Relaxed structures from a DFT study of Ta on Sc's site in ScAl7N8 (Cm)

They can include metastable forms and reference structures, such as a clean host or a free molecule. Learned potentials proposed many of the starting structures, and made any amorphous part.

A periodic cell (Al28N32Sc3Ta, charge +2), relaxed in r2SCAN:
64
Lattice="-5.0116 6.3218 5.4805 5.0116 6.3218 -5.4805 -5.0257 6.3218 -5.484" pbc="T T T"
Al 0.036 11.054 -8.18
N -0.632 9.497 -7.437
Al -2.513 9.488 -7.332
Al -2.454 12.643 -7.304
N -0.531 12.642 -7.305
Ta -5.022 6.323 -5.48
Al 0.034 6.321 -5.46
N 1.992 6.322 -5.463
Al -4.969 9.515 -5.486
N -3.033 9.482 -5.47
Sc -0.017 9.493 -5.489
N 2.066 9.474 -5.479
N -2.967 12.643 -5.487
Al -4.97 15.769 -5.486
N -3.034 15.805 -5.469
N -0.596 7.803 -4.507
N -5.58 7.923 -4.542
Al -2.459 7.929 -4.516
Al 2.499 7.918 -4.536
N -5.604 10.947 -4.493
Al -2.473 11.089 -4.537
N -0.588 11.166 -4.476
Al -2.473 14.198 -4.537
N -5.603 14.338 -4.493
N -5.58 17.361 -4.542
N -3.084 4.728 -2.729
Al 0.029 4.769 -2.738
N 1.944 4.755 -2.734
Al -4.975 7.909 -2.698
N -3.083 7.914 -2.729
Al 0.029 7.874 -2.737
N 1.945 7.887 -2.732
Al -4.985 11.037 -2.736
Al 0.046 11.043 -2.746
N -3.071 11.056 -2.72
Al -4.985 14.249 -2.736
N -3.071 14.232 -2.72
N -5.644 9.467 -1.955
N -0.621 6.321 -1.937
Al -7.525 9.477 -1.85
Al -7.444 12.644 -1.879
Al -2.44 3.158 -1.824
N -0.521 3.163 -1.825
Al -2.501 6.321 -1.839
Al -2.441 9.484 -1.824
N -0.522 9.479 -1.825
N -5.547 12.643 -1.82
Al -2.559 12.644 -1.842
N -0.595 12.644 -1.845
Al -4.973 6.322 0.034
N -3.019 6.322 0.016
Sc -0.014 6.321 0.006
Sc -5.029 9.473 -0.008
N -2.946 9.491 0.001
N -8.074 12.643 -0.004
Al -2.462 4.724 0.94
Al -2.461 7.92 0.94
Al -2.513 11.047 0.944
N -5.599 7.801 1.005
Al -7.471 11.036 0.965
N -5.609 11.162 0.973
Al -4.965 7.922 2.735
N -3.073 4.756 2.761
N -3.073 7.888 2.76

A periodic cell (Al28N32Sc3Ta, atomic moments summing to 1.3 μB), relaxed in r2SCAN:
64
Lattice="-5.0116 6.3218 5.4805 5.0116 6.3218 -5.4805 -5.0257 6.3218 -5.484" pbc="T T T"
Al 0.053 11.034 -8.194
N -0.631 9.481 -7.418
Al -2.51 9.485 -7.328
Al -2.437 12.644 -7.319
N -0.518 12.643 -7.314
N -3.069 6.322 -5.472
Al 0.044 6.321 -5.455
N 2.03 6.322 -5.472
Ta 4.753 6.325 -5.481
Al -4.955 9.51 -5.463
N -3.018 9.491 -5.471
Sc -0.021 9.469 -5.48
N 2.057 9.481 -5.481
Sc -5.012 12.643 -5.489
N -2.939 12.643 -5.49
Al -4.954 15.776 -5.463
N -3.018 15.795 -5.471
N -0.605 7.793 -4.497
Al -2.505 7.871 -4.544
Al 2.565 7.936 -4.525
N -5.579 8.063 -4.464
N -5.603 10.98 -4.498
Al -2.458 11.08 -4.539
N -0.579 11.152 -4.5
Al -2.458 14.207 -4.539
N -5.603 14.306 -4.498
N -5.58 17.224 -4.466
Al 0.056 11.068 -2.751
N -3.063 4.723 -2.715
Al 0.023 4.763 -2.739
N 1.935 4.755 -2.727
Al -4.958 7.93 -2.713
N -3.063 7.92 -2.714
Al 0.024 7.879 -2.738
N 1.935 7.888 -2.728
Al -4.998 11.048 -2.735
N -3.087 11.048 -2.731
Al -4.998 14.239 -2.735
N -3.087 14.239 -2.731
N -0.627 12.643 -2.003
N -0.622 6.321 -1.935
N -5.641 9.484 -1.937
Al -2.518 12.644 -1.874
Al -2.431 3.152 -1.821
N -0.512 3.157 -1.824
Al -2.501 6.321 -1.839
Al -7.52 9.479 -1.847
Al -2.43 9.491 -1.821
N -0.511 9.486 -1.824
Al -7.495 12.643 -1.802
N -5.556 12.643 -1.81
Al -4.977 6.322 0.025
N -3.029 6.321 0.015
Sc -5.032 9.495 0.001
N -2.953 9.484 -0.001
Al -2.458 4.728 0.938
Al -2.459 7.914 0.939
Al -7.517 11.093 0.935
N -5.59 7.812 0.981
Al -2.448 11.028 0.956
N -5.617 11.172 0.983
Al -4.956 7.897 2.73
N -3.06 4.75 2.752
N -3.06 7.892 2.753

A periodic cell (Al28N32Sc3Ta, charge -2, atomic moments summing to 1.1 μB), relaxed in r2SCAN:
64
Lattice="-5.0116 6.3218 5.4805 5.0116 6.3218 -5.4805 -5.0257 6.3218 -5.484" pbc="T T T"
Al 0.045 11.08 -8.228
N -0.602 9.531 -7.407
Al -2.47 9.511 -7.329
Al -2.412 12.643 -7.282
N -0.5 12.643 -7.26
Al -4.934 9.374 -5.504
N 2.08 9.442 -5.498
N -2.972 9.496 -5.459
Sc 0.006 9.503 -5.458
Sc -4.992 12.643 -5.479
N -2.913 12.643 -5.458
N -2.972 15.791 -5.459
Al -4.934 15.913 -5.504
N -2.839 6.322 -5.365
Al -0.079 6.321 -5.449
N 1.855 6.322 -5.422
N -5.554 10.919 -4.562
N -5.554 14.367 -4.562
N -0.573 7.834 -4.472
N -5.59 7.917 -4.49
Al -2.452 7.898 -4.509
Al 2.56 7.874 -4.536
Al -2.432 11.086 -4.492
Al -2.432 14.2 -4.492
N -5.59 17.37 -4.49
N -0.532 11.17 -4.423
Al -5.065 11.015 -2.76
Al -5.065 14.272 -2.76
N -3.065 4.723 -2.704
Al 0.05 4.755 -2.726
N 1.959 4.779 -2.707
Al -4.967 7.885 -2.747
N -3.065 7.921 -2.704
Al 0.05 7.888 -2.726
N 1.959 7.864 -2.707
N -3.164 11.021 -2.738
N -3.164 14.266 -2.738
Al 0.146 11.138 -2.625
N -0.991 12.644 -1.974
N -0.522 3.177 -1.851
N -0.601 6.321 -1.933
N -5.613 9.433 -1.927
N -0.521 9.466 -1.851
Al -2.432 3.136 -1.836
Al -2.483 6.321 -1.848
Al -7.481 9.454 -1.849
Al -2.432 9.507 -1.836
Al -7.684 12.643 -1.813
N -5.569 12.643 -1.848
Al -2.784 12.643 -1.816
N -2.982 6.321 0.01
Sc -5.006 9.462 0.023
N -2.932 9.523 -0.018
Al -4.942 6.322 0.075
Al -2.398 4.683 0.894
Al -2.398 7.959 0.894
Al -2.452 11.09 0.944
Al -7.463 11.067 0.971
N -5.585 11.13 1.009
N -5.544 7.795 1.057
N -2.936 4.653 2.666
N -2.937 7.99 2.667
Al -4.866 7.827 2.855
Ta -4.949 6.321 5.108

A periodic cell (Al28N32Sc3Ta, charge -2, atomic moments summing to 2.3 μB), relaxed in r2SCAN:
64
Lattice="-5.0116 6.3218 5.4805 5.0116 6.3218 -5.4805 -5.0257 6.3218 -5.484" pbc="T T T"
Al 0.015 11.073 -8.212
N -0.619 9.501 -7.416
Al -2.494 9.489 -7.328
Al -2.431 12.643 -7.281
N -0.515 12.643 -7.245
Al -0.066 6.321 -5.469
N 1.886 6.322 -5.467
Al -4.946 9.326 -5.498
N -2.972 9.505 -5.462
Sc -0.007 9.5 -5.466
N 2.063 9.457 -5.497
Sc -5.018 12.643 -5.476
N -2.938 12.643 -5.46
N -2.972 15.781 -5.462
Al -4.946 15.961 -5.498
N -2.687 6.322 -5.439
N -5.565 10.909 -4.552
N -5.565 14.377 -4.552
N -0.554 7.834 -4.473
Al -2.446 7.907 -4.539
Al 2.53 7.876 -4.538
Al -2.436 11.086 -4.511
Al -2.436 14.201 -4.512
N -5.654 7.917 -4.446
N -0.548 11.158 -4.444
N -5.654 17.37 -4.446
Al -5.014 11.018 -2.771
Al -5.014 14.268 -2.771
N -3.086 4.731 -2.727
Al 0.036 4.758 -2.72
N 1.938 4.77 -2.701
Al -4.996 7.892 -2.732
N -3.086 7.912 -2.727
Al 0.037 7.885 -2.72
N 1.938 7.873 -2.701
N -3.12 11.032 -2.735
N -3.12 14.255 -2.735
Al 0.072 11.103 -2.615
N -0.803 12.643 -2.018
Al -2.501 6.321 -1.853
N -0.622 6.321 -1.932
N -5.63 9.464 -1.935
N -5.546 12.643 -1.884
Al -2.445 3.154 -1.836
N -0.547 3.193 -1.843
N -0.547 9.45 -1.843
Al -7.505 9.476 -1.848
Al -2.445 9.488 -1.836
Al -7.51 12.643 -1.838
Al -2.617 12.643 -1.836
Ta -9.824 12.643 -0.195
N -2.989 6.322 0.011
Sc -5.019 9.465 0.014
N -2.948 9.508 -0.016
Al -4.952 6.322 0.084
Al -2.418 4.69 0.909
Al -2.418 7.952 0.909
Al -7.458 11.058 0.942
Al -2.482 11.089 0.942
N -5.56 7.807 1.037
N -5.566 11.13 1.008
N -3.008 4.714 2.697
N -3.008 7.929 2.697
Al -4.94 7.862 2.865

A periodic cell (Al28N32Sc3Ta, charge -4), relaxed in r2SCAN:
64
Lattice="-5.0116 6.3218 5.4805 5.0116 6.3218 -5.4805 -5.0257 6.3218 -5.484" pbc="T T T"
Al 0.146 11.054 -8.16
N -0.614 9.496 -7.474
Al -2.487 9.548 -7.397
Al -2.411 12.643 -7.436
Al -2.487 15.738 -7.398
N -0.479 12.643 -7.265
N -2.916 9.619 -5.553
N -2.914 15.666 -5.554
Sc -0.086 9.423 -5.475
Al -4.839 9.5 -5.5
N -2.898 12.644 -5.523
Al -4.838 15.787 -5.499
Al -0.586 6.322 -5.434
Ta 4.581 6.319 -5.397
N 2.002 9.432 -5.43
Sc -4.968 12.643 -5.448
Al 2.398 7.634 -4.705
Al -2.738 7.924 -4.515
N -4.734 7.985 -4.501
N -5.585 10.917 -4.548
Al -2.401 11.12 -4.533
N -0.527 11.16 -4.491
Al -2.401 14.165 -4.531
N -5.584 14.37 -4.549
N -4.733 17.302 -4.5
N -0.813 7.91 -4.388
N 1.89 4.765 -2.776
N 1.888 7.877 -2.775
Al -4.972 11.055 -2.767
Al -4.972 14.233 -2.768
Al -0.013 4.746 -2.736
Al -4.868 7.912 -2.68
Al -0.015 7.895 -2.736
N -3.061 11.069 -2.74
Al 0.077 11.069 -2.732
N -3.061 14.215 -2.738
N -2.989 4.71 -2.519
N -2.992 7.936 -2.522
N -5.626 9.47 -1.994
N -5.67 12.644 -2.046
N -0.458 12.644 -1.973
N -0.566 6.32 -1.877
Al -7.535 12.645 -1.925
N -0.491 3.131 -1.795
Al -2.437 6.324 -1.757
N -0.49 9.512 -1.795
Al -2.403 3.075 -1.732
Al -2.402 9.567 -1.731
Al -2.509 12.641 -1.58
N -7.662 12.642 -0.085
Sc -5.097 9.543 0.005
N -3.76 12.644 -0.033
Al -4.913 6.322 0.055
N -2.968 6.32 0.089
N -3.01 9.534 0.051
Al -2.614 11.331 0.774
Al -2.447 4.654 0.935
Al -2.446 7.988 0.931
N -5.538 7.806 0.989
Al -7.75 11.039 0.967
N -5.824 11.055 1.094
N -3.054 4.693 2.724
Al -4.934 7.896 2.748
N -3.054 7.952 2.721

A periodic cell (Al28N32Sc3Ta, charge -3, atomic moments summing to 0.5 μB), relaxed in r2SCAN:
64
Lattice="-5.0116 6.3218 5.4805 5.0116 6.3218 -5.4805 -5.0257 6.3218 -5.484" pbc="T T T"
Al 0.163 11.051 -8.155
N -0.608 9.498 -7.472
Al -2.481 9.54 -7.396
Al -2.424 12.643 -7.384
Al -2.481 15.747 -7.396
N -0.487 12.643 -7.282
N -2.907 9.613 -5.551
N -2.907 15.673 -5.551
Al -0.573 6.321 -5.457
Sc -0.09 9.427 -5.47
Al -4.829 9.493 -5.491
N -2.915 12.643 -5.505
Al -4.829 15.793 -5.491
Ta 4.597 6.321 -5.406
N 2.01 9.426 -5.436
Sc -4.989 12.643 -5.437
Al 2.347 7.651 -4.701
Al -2.73 7.916 -4.518
N -4.74 7.969 -4.496
N -5.588 10.905 -4.546
Al -2.406 11.115 -4.534
N -0.532 11.169 -4.479
Al -2.406 14.172 -4.534
N -5.588 14.381 -4.546
N -4.74 17.318 -4.496
N -0.791 7.896 -4.395
N 1.911 4.775 -2.779
N 1.911 7.869 -2.779
Al -4.975 11.042 -2.774
Al -4.975 14.244 -2.774
Al -0.005 4.748 -2.736
Al -4.849 7.913 -2.675
Al -0.005 7.894 -2.736
N -3.059 11.06 -2.736
Al 0.066 11.069 -2.722
N -3.06 14.227 -2.736
N -2.975 4.717 -2.529
N -2.975 7.925 -2.529
N -5.619 9.466 -1.992
N -5.644 12.643 -2.048
N -0.552 6.321 -1.877
Al -7.505 12.643 -1.917
N -0.543 12.643 -1.933
N -0.484 3.131 -1.788
Al -2.423 6.321 -1.756
N -0.483 9.512 -1.788
Al -2.398 3.103 -1.742
Al -2.398 9.54 -1.742
Al -2.58 12.643 -1.656
N -7.667 12.643 -0.088
N -3.73 12.644 -0.079
Al -4.919 6.321 0.047
Sc -5.102 9.538 0.01
N -3.001 9.539 0.044
N -2.973 6.322 0.085
Al -2.665 11.314 0.78
Al -2.45 4.657 0.934
Al -2.45 7.986 0.934
N -5.543 7.796 1.001
Al -7.741 11.049 0.963
N -5.803 11.069 1.086
N -3.064 4.708 2.728
N -3.064 7.935 2.728
Al -4.945 7.896 2.759

A periodic cell (Al28N32Sc3Ta, charge -1, atomic moments summing to 1.7 μB), relaxed in r2SCAN:
64
Lattice="-5.0116 6.3218 5.4805 5.0116 6.3218 -5.4805 -5.0257 6.3218 -5.484" pbc="T T T"
Al 0.021 11.075 -8.215
N -0.629 9.507 -7.419
Al -2.503 9.491 -7.323
Al -2.435 12.643 -7.285
N -0.523 12.643 -7.26
Al -0.025 6.321 -5.457
N 1.925 6.321 -5.46
Al -4.955 9.38 -5.489
N -2.996 9.489 -5.458
Sc -0.011 9.489 -5.474
N 2.065 9.456 -5.483
Sc -5.022 12.643 -5.476
N -2.943 12.643 -5.463
N -2.997 15.797 -5.458
Al -4.955 15.907 -5.489
N -2.873 6.321 -5.399
N -0.577 7.818 -4.482
N -5.605 7.918 -4.479
Al -2.462 7.897 -4.514
Al 2.551 7.888 -4.529
N -5.582 10.924 -4.539
Al -2.455 11.079 -4.516
N -0.564 11.154 -4.452
Al -2.455 14.208 -4.517
N -5.581 14.363 -4.539
N -5.605 17.368 -4.478
Al -5.033 11.021 -2.759
Al -5.033 14.266 -2.759
N -3.085 4.727 -2.709
Al 0.032 4.765 -2.727
N 1.939 4.767 -2.71
Al -4.991 7.89 -2.735
N -3.086 7.916 -2.71
Al 0.032 7.877 -2.727
N 1.939 7.876 -2.71
N -3.131 11.032 -2.733
Al 0.076 11.068 -2.67
N -3.131 14.255 -2.733
N -0.828 12.644 -2.022
N -0.624 6.321 -1.931
N -5.641 9.458 -1.939
Al -2.449 3.155 -1.827
N -0.543 3.189 -1.841
Al -2.505 6.322 -1.842
Al -7.515 9.473 -1.843
Al -2.449 9.488 -1.827
N -0.543 9.453 -1.841
Al -7.542 12.643 -1.802
N -5.566 12.643 -1.846
Al -2.67 12.644 -1.85
N -3.007 6.322 0.017
Sc -5.022 9.475 0.006
N -2.946 9.509 -0.002
Al -4.967 6.322 0.067
Al -2.432 4.703 0.917
Al -2.432 7.94 0.917
N -5.575 7.811 1.028
Al -7.474 11.067 0.967
N -5.589 11.146 0.998
Al -2.46 11.077 0.952
N -3.021 4.722 2.713
N -3.021 7.921 2.713
Al -4.936 7.896 2.81
Ta -4.951 6.321 5.186

A periodic cell (Al28N32Sc3Ta, charge +1, atomic moments summing to 0.7 μB), relaxed in r2SCAN:
64
Lattice="-5.0116 6.3218 5.4805 5.0116 6.3218 -5.4805 -5.0257 6.3218 -5.484" pbc="T T T"
Al 0.048 11.045 -8.17
N -0.629 9.488 -7.423
Al -2.51 9.483 -7.325
Al -2.446 12.644 -7.312
N -0.526 12.647 -7.314
N -3.067 6.314 -5.468
Al 0.045 6.324 -5.457
N 2.032 6.321 -5.465
Al -4.959 9.509 -5.474
N -3.02 9.482 -5.468
Sc -0.024 9.487 -5.475
N 2.058 9.482 -5.481
Sc -5.026 12.642 -5.482
N -2.952 12.643 -5.489
Al -4.96 15.765 -5.482
N -3.024 15.801 -5.469
N -0.597 7.799 -4.503
Al -2.485 7.886 -4.527
Al 2.537 7.934 -4.529
N -5.577 7.982 -4.54
N -5.606 10.963 -4.498
Al -2.466 11.083 -4.538
N -0.585 11.169 -4.479
Al -2.465 14.204 -4.539
N -5.603 14.323 -4.495
N -5.582 17.284 -4.491
N -3.07 4.726 -2.724
Al 0.025 4.769 -2.736
N 1.94 4.752 -2.726
Al -4.972 7.919 -2.734
N -3.078 7.92 -2.722
Al 0.026 7.881 -2.741
N 1.939 7.888 -2.73
Al -4.995 11.041 -2.739
N -3.081 11.053 -2.726
Al 0.048 11.076 -2.736
Al -4.993 14.243 -2.734
N -3.082 14.24 -2.728
N -5.648 9.47 -1.96
N -0.622 6.326 -1.935
Al -7.527 9.482 -1.851
Al -2.544 12.646 -1.863
N -0.622 12.675 -1.916
Al -2.436 3.158 -1.823
N -0.516 3.167 -1.826
Al -2.502 6.325 -1.841
Al -2.439 9.489 -1.824
N -0.52 9.49 -1.826
Al -7.471 12.633 -1.824
N -5.547 12.643 -1.814
Al -4.976 6.326 0.029
N -3.026 6.324 0.014
Sc -5.033 9.482 -0.017
N -2.951 9.484 0.003
Ta -0.118 12.581 0.008
Al -2.462 4.729 0.939
Al -2.461 7.913 0.944
Al -7.479 11.069 0.948
N -5.595 7.81 0.991
Al -2.497 11.031 0.954
N -5.6 11.167 0.976
Al -4.958 7.919 2.73
N -3.07 4.757 2.756
N -3.062 7.886 2.764

A periodic cell (Al28N32Sc3Ta, charge -2, atomic moments summing to 1.1 μB), relaxed in r2SCAN:
64
Lattice="-5.0116 6.3218 5.4805 5.0116 6.3218 -5.4805 -5.0257 6.3218 -5.484" pbc="T T T"
Al 0.07 11.091 -8.245
N -0.604 9.503 -7.405
Al -2.499 9.494 -7.32
Al -2.447 12.609 -7.286
N -0.532 12.63 -7.216
N -2.841 6.407 -5.553
Al -0.083 6.322 -5.478
N 1.848 6.335 -5.488
Al -4.97 9.44 -5.458
N -3.015 9.489 -5.453
Sc 0.009 9.491 -5.459
N 2.079 9.459 -5.456
N -2.953 12.595 -5.454
Sc -5.025 12.682 -5.469
N -2.764 15.629 -5.533
Al -4.806 15.939 -5.484
Ta -4.954 18.589 -5.293
N -5.588 7.935 -4.562
Al 2.567 7.857 -4.567
N -0.585 7.824 -4.487
Al -2.464 7.893 -4.54
N -5.575 10.963 -4.524
Al -2.436 11.055 -4.507
Al -2.403 14.118 -4.506
N -5.56 14.418 -4.521
N -0.551 11.14 -4.412
N -5.999 17.315 -4.341
Al -4.947 7.816 -2.805
N 1.953 7.838 -2.751
Al -4.956 11.022 -2.761
Al -0.052 4.738 -2.714
N 1.833 4.744 -2.658
N -3.051 7.895 -2.722
Al 0.034 7.864 -2.737
N -3.052 11.041 -2.708
N -3.065 14.214 -2.715
Al -4.975 14.27 -2.749
N -3.011 4.681 -2.633
Al 0.067 11.062 -2.592
N -5.587 9.433 -2.039
N -0.621 6.322 -1.917
Al -7.454 9.421 -1.908
Al -7.437 12.647 -1.864
N -5.532 12.636 -1.889
Al -2.416 3.121 -1.794
N -0.518 3.129 -1.804
Al -2.493 6.306 -1.831
N -0.536 9.415 -1.82
Al -2.455 9.457 -1.791
Al -2.505 12.632 -1.799
N -0.611 12.652 -1.83
N -2.981 6.326 0.042
Sc -5.224 9.429 -0.017
N -3.102 9.468 -0.015
Al -4.937 6.294 0.087
Al -2.43 4.71 0.942
Al -2.448 7.981 0.93
Al -7.668 11.057 0.891
Al -2.758 11.056 0.958
N -5.644 11.15 0.99
N -5.548 7.735 1.075
N -3.027 4.725 2.748
N -3.041 7.902 2.745
Al -4.948 7.854 2.819

A periodic cell (Al28N32Sc3Ta, charge -2, atomic moments summing to 1.1 μB), relaxed in r2SCAN:
64
Lattice="-5.0116 6.3218 5.4805 5.0116 6.3218 -5.4805 -5.0257 6.3218 -5.484" pbc="T T T"
Al 0.025 11.109 -8.209
N -0.599 9.532 -7.414
Al -2.472 9.522 -7.32
Al -2.42 12.669 -7.264
N -0.507 12.663 -7.214
Al -4.919 9.239 -5.563
Al -0.032 6.341 -5.463
N -2.936 9.525 -5.451
Sc -0.015 9.512 -5.462
N 2.06 9.461 -5.481
Sc -5.008 12.626 -5.467
Al -4.945 15.952 -5.482
N -2.831 6.331 -5.41
N 1.901 6.339 -5.447
N -2.924 12.668 -5.441
N -2.974 15.815 -5.441
N -5.549 10.882 -4.555
N -5.544 14.375 -4.553
N -0.566 7.834 -4.472
Al -2.453 7.919 -4.524
Al 2.546 7.893 -4.511
Al -2.434 11.103 -4.499
Al -2.427 14.224 -4.485
N -5.608 17.397 -4.452
N -5.641 7.887 -4.415
N -0.538 11.175 -4.43
Al -5.025 11.015 -2.77
Al -5.022 14.289 -2.765
N -3.087 4.763 -2.71
Al 0.04 4.813 -2.73
N 1.95 4.802 -2.697
Al -4.989 7.899 -2.712
N -3.079 7.936 -2.71
Al 0.038 7.903 -2.714
N 1.938 7.898 -2.684
N -3.13 11.047 -2.725
N -3.124 14.277 -2.716
Al 0.099 11.085 -2.643
N -0.853 12.613 -2.001
N -0.573 3.289 -1.873
N -0.617 6.358 -1.922
N -5.622 9.469 -1.905
N -5.549 12.657 -1.861
Al -2.448 3.191 -1.826
Al -2.494 6.345 -1.838
Al -7.495 9.491 -1.826
Al -2.441 9.511 -1.826
N -0.537 9.467 -1.835
Al -7.534 12.679 -1.826
Al -2.674 12.658 -1.828
N -2.976 6.334 0.025
Sc -5.006 9.484 0.045
N -2.93 9.533 -0.004
Al -4.94 6.347 0.112
Al -2.395 4.692 0.913
Al -2.393 7.968 0.905
Al -7.459 11.086 0.973
Al -2.443 11.109 0.958
N -5.577 11.173 0.997
N -5.541 7.827 1.095
N -2.988 4.725 2.706
N -2.951 7.974 2.683
Al -4.883 7.944 2.937
Ta -4.889 6.384 5.138

A periodic cell (Al28N32Sc3Ta, charge -2, atomic moments summing to 2.3 μB), relaxed in r2SCAN:
64
Lattice="-5.0116 6.3218 5.4805 5.0116 6.3218 -5.4805 -5.0257 6.3218 -5.484" pbc="T T T"
Al 0.048 11.106 -8.26
N -0.618 9.494 -7.403
Al -2.499 9.476 -7.314
Al -2.45 12.615 -7.279
N -0.549 12.621 -7.225
Al -0.077 6.311 -5.466
N 1.877 6.302 -5.457
Al -4.988 9.443 -5.46
Sc -0.014 9.505 -5.456
N 2.051 9.461 -5.471
Sc -5.028 12.654 -5.474
N -2.939 15.721 -5.477
Al -4.943 15.91 -5.486
N -3.023 9.477 -5.447
N -2.956 12.61 -5.449
Al 2.529 7.866 -4.555
N -5.655 7.969 -4.566
N -0.562 7.829 -4.477
Al -2.457 7.878 -4.519
N -5.591 10.954 -4.519
Al -2.445 11.062 -4.495
Al -2.449 14.164 -4.508
N -5.592 14.347 -4.516
N -0.564 11.154 -4.397
N -5.801 17.203 -4.418
Al -4.963 7.792 -2.833
Al -4.978 11.006 -2.755
N -3.036 4.681 -2.666
Al -0.003 4.739 -2.72
N 1.891 4.74 -2.682
N 1.938 7.848 -2.719
N -3.055 7.902 -2.707
Al 0.029 7.87 -2.725
N -3.075 11.032 -2.702
N -3.088 14.225 -2.714
Al -4.99 14.26 -2.748
Al 0.061 11.101 -2.564
N -5.617 9.416 -2.005
N -0.627 6.309 -1.927
Al -7.493 9.441 -1.868
Al -7.431 12.617 -1.866
N -5.515 12.625 -1.887
N -0.67 12.698 -1.866
Al -2.432 3.125 -1.8
N -0.52 3.148 -1.813
Al -2.506 6.301 -1.836
N -0.55 9.428 -1.821
Al -2.453 9.46 -1.801
Al -2.531 12.638 -1.795
N -7.698 12.681 -0.053
N -3.012 6.31 0.033
Sc -5.11 9.439 -0.026
N -3.037 9.457 -0.003
Al -4.971 6.297 0.08
Ta -9.818 12.439 0.106
Al -2.448 4.698 0.936
Al -2.455 7.935 0.939
Al -7.536 11.07 0.939
N -5.584 7.776 1.034
Al -2.588 11.036 0.955
N -5.607 11.12 1
N -3.03 4.719 2.735
Al -4.979 7.87 2.791
N -3.063 7.882 2.754

A periodic cell (Al28N32Sc3Ta, charge -3, atomic moments summing to 0.5 μB), relaxed in r2SCAN:
64
Lattice="-5.0116 6.3218 5.4805 5.0116 6.3218 -5.4805 -5.0257 6.3218 -5.484" pbc="T T T"
Al 0.056 11.164 -8.319
N -0.566 9.529 -7.553
Al -2.434 9.536 -7.412
Al -2.434 12.679 -7.298
N -0.524 12.653 -7.212
Al -4.82 9.287 -5.56
N -2.718 9.657 -5.556
Sc -0.235 9.532 -5.522
N 1.897 9.487 -5.513
Sc -5.016 12.573 -5.484
N -2.944 12.685 -5.459
Al -4.965 15.835 -5.473
N -3.002 15.787 -5.461
Ta -4.907 6.726 -5.288
Al -2.669 7.924 -4.564
N -5.568 14.302 -4.552
N -5.601 17.329 -4.593
N -0.619 7.811 -4.5
Al 2.221 7.886 -4.542
N -5.561 10.833 -4.546
Al -2.394 11.158 -4.517
Al -2.412 14.219 -4.502
N -0.527 11.217 -4.412
N -6.049 7.902 -4.333
Al 0.036 4.79 -2.772
N 1.958 4.807 -2.767
Al -4.9 7.859 -2.821
Al -4.976 10.989 -2.774
Al -4.96 14.255 -2.785
N -3.062 4.753 -2.74
Al -0.061 7.9 -2.72
N 1.82 7.89 -2.661
N -3.072 11.054 -2.734
Al 0.06 11.101 -2.665
N -3.06 14.237 -2.718
N -2.961 7.955 -2.592
N -0.579 3.291 -1.876
N -0.615 6.315 -1.927
N -5.605 9.44 -1.941
Al -7.5 9.453 -1.855
Al -7.44 12.642 -1.878
N -5.535 12.637 -1.922
Al -2.469 3.191 -1.813
Al -2.485 6.324 -1.829
Al -2.404 9.522 -1.789
N -0.51 9.504 -1.812
Al -2.511 12.637 -1.807
N -0.647 12.582 -1.839
N -7.82 12.563 -0.077
N -2.974 6.298 0.039
Sc -5.005 9.448 0.019
N -2.936 9.498 0.019
Al -5.12 12.635 -0.025
N -3.2 12.611 -0.029
Al -4.933 6.349 0.097
Al -2.446 4.64 0.919
Al -2.428 7.923 0.926
Al -7.472 11.068 0.932
Al -2.442 11.108 0.892
N -5.598 11.135 0.964
N -5.545 7.816 1.099
N -3.037 4.73 2.739
N -3.003 7.912 2.724
Al -4.927 7.895 3.036

A periodic cell (Al28N32Sc3Ta, charge -3, atomic moments summing to 0.5 μB), relaxed in r2SCAN:
64
Lattice="-5.0116 6.3218 5.4805 5.0116 6.3218 -5.4805 -5.0257 6.3218 -5.484" pbc="T T T"
Al 0.109 11.095 -8.29
N -0.597 9.514 -7.41
Al -2.491 9.501 -7.324
Al -2.436 12.599 -7.288
N -0.526 12.623 -7.201
Al -4.817 15.991 -5.55
N 1.81 6.343 -5.498
Al -4.968 9.442 -5.461
Sc -5.017 12.703 -5.472
N -2.724 15.618 -5.546
N -3.005 9.491 -5.449
Sc 0.004 9.507 -5.449
N 2.073 9.457 -5.45
N -2.945 12.592 -5.449
Ta -4.908 18.55 -5.276
Al 2.568 7.847 -4.577
N -5.603 7.947 -4.582
N -0.588 7.819 -4.504
Al -2.462 7.887 -4.538
N -5.57 10.975 -4.541
Al -2.414 11.058 -4.49
Al -2.396 14.118 -4.506
N -5.562 14.444 -4.535
N -0.535 11.139 -4.37
N -6.049 17.374 -4.322
Al -4.957 7.791 -2.827
Al 0.034 7.843 -2.76
N 1.956 7.827 -2.757
Al -4.961 11.022 -2.774
Al -4.978 14.288 -2.764
Al -0.064 4.732 -2.709
N -3.063 7.881 -2.728
N -3.061 11.041 -2.706
N -3.074 14.224 -2.723
N -2.964 4.678 -2.581
N 1.818 4.743 -2.65
Al 0.082 11.061 -2.434
N -5.579 9.427 -2.06
N -0.617 6.317 -1.916
N -0.578 9.343 -1.865
Al -7.447 9.419 -1.92
Al -7.441 12.635 -1.867
N -5.536 12.64 -1.91
Al -2.407 3.112 -1.777
N -0.512 3.128 -1.8
Al -2.487 6.309 -1.818
Al -2.469 9.443 -1.802
Al -2.512 12.641 -1.795
N -0.649 12.695 -1.826
N -7.822 12.715 -0.067
Sc -5.245 9.424 -0.03
N -3.115 9.469 -0.022
Al -5.123 12.641 -0.014
Al -4.934 6.285 0.108
N -2.975 6.336 0.051
Al -2.429 4.711 0.937
Al -2.447 7.994 0.93
Al -7.681 11.032 0.927
N -5.635 11.144 0.992
Al -2.79 11.069 0.95
N -5.541 7.738 1.079
N -3.004 4.721 2.735
N -3.039 7.903 2.75
Al -4.953 7.853 2.826
